Relaxed crystal structures

Ba2MoO5 (P1), relaxed in HSE06:
{"group": "P1", "cell": {"a": 4.442, "b": 11.728, "c": 12.053, "alpha": 90, "beta": 90.29, "gamma": 90.22}, "sites": [["Ba", "1a", 0, 0, 0], ["Ba", "1a", 0.0044, 0.0293, 0.3516], ["Ba", "1a", 0.01, 0.5289, 0.2816], ["Ba", "1a", 0.0222, 0.5006, 0.6331], ["Ba", "1a", 0.5077, 0.2291, 0.1324], ["Ba", "1a", 0.522, 0.7008, 0.8516], ["Ba", "1a", 0.5227, 0.2008, 0.7814], ["Ba", "1a", 0.5357, 0.7292, 0.5001], ["Mo", "1a", 0.1079, 0.9307, 0.6936], ["Mo", "1a", 0.4242, 0.7988, 0.1938], ["Mo", "1a", 0.4287, 0.2994, 0.4395], ["Mo", "1a", 0.9375, 0.4305, 0.9396], ["O", "1a", 0.0091, 0.8906, 0.5572], ["O", "1a", 0.0138, 0.8342, 0.8019], ["O", "1a", 0.015, 0.1175, 0.1725], ["O", "1a", 0.0226, 0.5733, 0.9033], ["O", "1a", 0.0226, 0.0733, 0.7294], ["O", "1a", 0.0291, 0.6176, 0.4605], ["O", "1a", 0.0335, 0.8033, 0.1941], ["O", "1a", 0.0306, 0.334, 0.8313], ["O", "1a", 0.0381, 0.3051, 0.439], ["O", "1a", 0.0359, 0.3908, 0.076], ["O", "1a", 0.4985, 0.9256, 0.6945], ["O", "1a", 0.5108, 0.1564, 0.4038], ["O", "1a", 0.5123, 0.1117, 0.96], ["O", "1a", 0.5118, 0.6564, 0.2299], ["O", "1a", 0.5186, 0.8954, 0.3023], ["O", "1a", 0.522, 0.3953, 0.3306], ["O", "1a", 0.5211, 0.8393, 0.0576], ["O", "1a", 0.5252, 0.6122, 0.6728], ["O", "1a", 0.5295, 0.3399, 0.5755], ["O", "1a", 0.5468, 0.4246, 0.9387]]}

Ba2WO5 (P1), relaxed in HSE06:
{"group": "P1", "cell": {"a": 4.339, "b": 11.901, "c": 12.153, "alpha": 90, "beta": 90.25, "gamma": 90.21}, "sites": [["Ba", "1a", 0, 0, 0], ["Ba", "1a", 0.0034, 0.0255, 0.3517], ["Ba", "1a", 0.0082, 0.5251, 0.2816], ["Ba", "1a", 0.0204, 0.5005, 0.6332], ["Ba", "1a", 0.5075, 0.2276, 0.1326], ["Ba", "1a", 0.5215, 0.7029, 0.8517], ["Ba", "1a", 0.5211, 0.2028, 0.7813], ["Ba", "1a", 0.5329, 0.7277, 0.5001], ["W", "1a", 0.1019, 0.9324, 0.6917], ["W", "1a", 0.4277, 0.7955, 0.1919], ["W", "1a", 0.4318, 0.2959, 0.4414], ["W", "1a", 0.9411, 0.4322, 0.9414], ["O", "1a", 0.0109, 0.8884, 0.5551], ["O", "1a", 0.0144, 0.8379, 0.8025], ["O", "1a", 0.0138, 0.1138, 0.1737], ["O", "1a", 0.0224, 0.5756, 0.9085], ["O", "1a", 0.021, 0.0756, 0.7243], ["O", "1a", 0.0274, 0.6138, 0.4594], ["O", "1a", 0.0224, 0.7994, 0.1928], ["O", "1a", 0.0276, 0.3377, 0.8308], ["O", "1a", 0.0265, 0.3006, 0.4404], ["O", "1a", 0.0313, 0.3885, 0.0781], ["O", "1a", 0.5072, 0.9282, 0.6931], ["O", "1a", 0.5099, 0.1524, 0.4089], ["O", "1a", 0.5103, 0.1139, 0.959], ["O", "1a", 0.5103, 0.6524, 0.2248], ["O", "1a", 0.5159, 0.89, 0.3028], ["O", "1a", 0.5187, 0.3899, 0.3302], ["O", "1a", 0.5171, 0.8398, 0.0555], ["O", "1a", 0.5233, 0.6143, 0.6739], ["O", "1a", 0.5247, 0.3402, 0.5778], ["O", "1a", 0.5357, 0.4275, 0.9401]]}

Ca2MoO5 (P1), relaxed in HSE06:
{"group": "P1", "cell": {"a": 3.913, "b": 10.563, "c": 11.167, "alpha": 90.01, "beta": 89.96, "gamma": 90.18}, "sites": [["Ca", "1a", 0, 0, 0], ["Ca", "1a", -0.0028, -0.0068, 0.3509], ["Ca", "1a", 0.0042, 0.4928, 0.2873], ["Ca", "1a", 0.0173, 0.5003, 0.6382], ["Ca", "1a", 0.5037, 0.2057, 0.1378], ["Ca", "1a", 0.5166, 0.713, 0.8509], ["Ca", "1a", 0.5141, 0.2129, 0.7871], ["Ca", "1a", 0.5258, 0.7056, 0.4999], ["Mo", "1a", 0.0786, 0.9379, 0.6853], ["Mo", "1a", 0.4416, 0.7676, 0.1855], ["Mo", "1a", 0.4413, 0.2681, 0.4527], ["Mo", "1a", 0.9506, 0.4381, 0.9526], ["O", "1a", 0.0076, 0.8715, 0.5412], ["O", "1a", 0.0112, 0.8468, 0.8194], ["O", "1a", 0.0073, 0.0938, 0.1808], ["O", "1a", 0.0167, 0.6018, 0.9321], ["O", "1a", 0.0156, 0.1017, 0.7057], ["O", "1a", 0.0231, 0.5936, 0.4572], ["O", "1a", -0.0047, 0.7732, 0.1883], ["O", "1a", 0.017, 0.3467, 0.8187], ["O", "1a", -0.0051, 0.274, 0.4499], ["O", "1a", 0.0186, 0.3716, 0.0968], ["O", "1a", 0.5249, 0.9321, 0.6881], ["O", "1a", 0.5022, 0.1042, 0.4324], ["O", "1a", 0.5067, 0.112, 0.957], ["O", "1a", 0.5071, 0.6041, 0.2061], ["O", "1a", 0.5078, 0.8591, 0.3194], ["O", "1a", 0.5093, 0.3589, 0.3185], ["O", "1a", 0.5133, 0.8343, 0.0415], ["O", "1a", 0.5181, 0.6122, 0.6809], ["O", "1a", 0.5125, 0.3347, 0.5967], ["O", "1a", 0.5041, 0.4323, 0.9498]]}

Sr2MoO5 (P1), relaxed in HSE06:
{"group": "P1", "cell": {"a": 4.093, "b": 11.134, "c": 11.662, "alpha": 90.01, "beta": 90.06, "gamma": 90.17}, "sites": [["Sr", "1a", 0, 0, 0], ["Sr", "1a", -0.0022, 0.0088, 0.351], ["Sr", "1a", 0.0033, 0.5085, 0.2827], ["Sr", "1a", 0.0168, 0.5004, 0.6337], ["Sr", "1a", 0.505, 0.2192, 0.1332], ["Sr", "1a", 0.5165, 0.7109, 0.851], ["Sr", "1a", 0.5167, 0.2108, 0.7824], ["Sr", "1a", 0.5263, 0.7191, 0.4999], ["Mo", "1a", 0.0907, 0.9389, 0.687], ["Mo", "1a", 0.4299, 0.7803, 0.1873], ["Mo", "1a", 0.4316, 0.2807, 0.4464], ["Mo", "1a", 0.9418, 0.4389, 0.9464], ["O", "1a", 0.0084, 0.8819, 0.548], ["O", "1a", 0.0111, 0.8476, 0.8105], ["O", "1a", 0.0087, 0.1068, 0.1775], ["O", "1a", 0.0173, 0.5932, 0.9233], ["O", "1a", 0.0169, 0.0932, 0.7098], ["O", "1a", 0.0236, 0.6066, 0.4559], ["O", "1a", 0.0045, 0.7851, 0.1889], ["O", "1a", 0.0204, 0.3475, 0.823], ["O", "1a", 0.0061, 0.2861, 0.4448], ["O", "1a", 0.0222, 0.3821, 0.0855], ["O", "1a", 0.5161, 0.9338, 0.6888], ["O", "1a", 0.503, 0.1263, 0.4237], ["O", "1a", 0.5061, 0.1125, 0.9557], ["O", "1a", 0.5057, 0.6262, 0.2104], ["O", "1a", 0.5089, 0.8718, 0.3107], ["O", "1a", 0.5109, 0.3716, 0.3227], ["O", "1a", 0.5121, 0.8374, 0.0484], ["O", "1a", 0.5184, 0.6128, 0.6777], ["O", "1a", 0.5152, 0.3378, 0.5853], ["O", "1a", 0.5162, 0.4337, 0.9446]]}

Sr2WO5 (P1), relaxed in HSE06:
{"group": "P1", "cell": {"a": 4.003, "b": 11.264, "c": 11.763, "alpha": 90, "beta": 90.03, "gamma": 90.13}, "sites": [["Sr", "1a", 0, 0, 0], ["Sr", "1a", -0.0028, 0.0066, 0.3506], ["Sr", "1a", 0.0016, 0.5064, 0.2826], ["Sr", "1a", 0.0125, 0.5002, 0.6332], ["Sr", "1a", 0.5043, 0.2187, 0.133], ["Sr", "1a", 0.5134, 0.7124, 0.8506], ["Sr", "1a", 0.5134, 0.2123, 0.7824], ["Sr", "1a", 0.5208, 0.7186, 0.5], ["W", "1a", 0.0744, 0.9401, 0.6854], ["W", "1a", 0.4415, 0.7785, 0.1856], ["W", "1a", 0.4427, 0.2788, 0.4477], ["W", "1a", 0.9521, 0.4402, 0.9477], ["O", "1a", 0.0077, 0.8805, 0.5459], ["O", "1a", 0.0095, 0.8504, 0.8109], ["O", "1a", 0.0071, 0.1037, 0.1781], ["O", "1a", 0.0141, 0.5954, 0.9268], ["O", "1a", 0.0138, 0.0953, 0.7062], ["O", "1a", 0.0189, 0.6036, 0.455], ["O", "1a", -0.0034, 0.7832, 0.1874], ["O", "1a", 0.0161, 0.3503, 0.8223], ["O", "1a", -0.0024, 0.2837, 0.4459], ["O", "1a", 0.0172, 0.3806, 0.0872], ["O", "1a", 0.5194, 0.9354, 0.6873], ["O", "1a", 0.5014, 0.1235, 0.4269], ["O", "1a", 0.5047, 0.115, 0.9549], ["O", "1a", 0.5036, 0.6234, 0.2066], ["O", "1a", 0.5058, 0.8685, 0.311], ["O", "1a", 0.5074, 0.3683, 0.322], ["O", "1a", 0.5087, 0.8382, 0.0462], ["O", "1a", 0.5141, 0.6152, 0.6782], ["O", "1a", 0.5108, 0.3385, 0.5871], ["O", "1a", 0.507, 0.4354, 0.9458]]}

Sr2WO5 (Pnma), relaxed in HSE06:
{"group": "Pnma", "cell": {"a": 11.406, "b": 3.878, "c": 11.854}, "sites": [["Sr", "4c", 0.8896, 0.25, 0.9347], ["Sr", "4c", 0.8956, 0.25, 0.2825], ["W", "4c", 0.8322, 0.25, 0.618], ["O", "4c", 0.7717, 0.25, 0.4783], ["O", "4c", 0.7442, 0.25, 0.7454], ["O", "4c", 0.9927, 0.25, 0.112], ["O", "4c", 0.9871, 0.25, 0.6362], ["O", "4c", 0.8264, 0.75, 0.6201]]}

Sr2WO5 (C2/m), relaxed in HSE06:
{"group": "C2/m", "cell": {"a": 12.336, "b": 5.615, "c": 7.064, "beta": 117.46}, "sites": [["Sr", "4i", 0.0367, 0, 0.7683], ["Sr", "4i", 0.3343, 0, 0.7473], ["W", "4i", 0.3137, 0, 0.2327], ["O", "4e", 0.25, 0.25, 0], ["O", "4i", 0.1463, 0, 0.1805], ["O", "4i", 0.4476, 0, 0.1739], ["O", "8j", 0.1384, 0.2579, 0.5725]]}
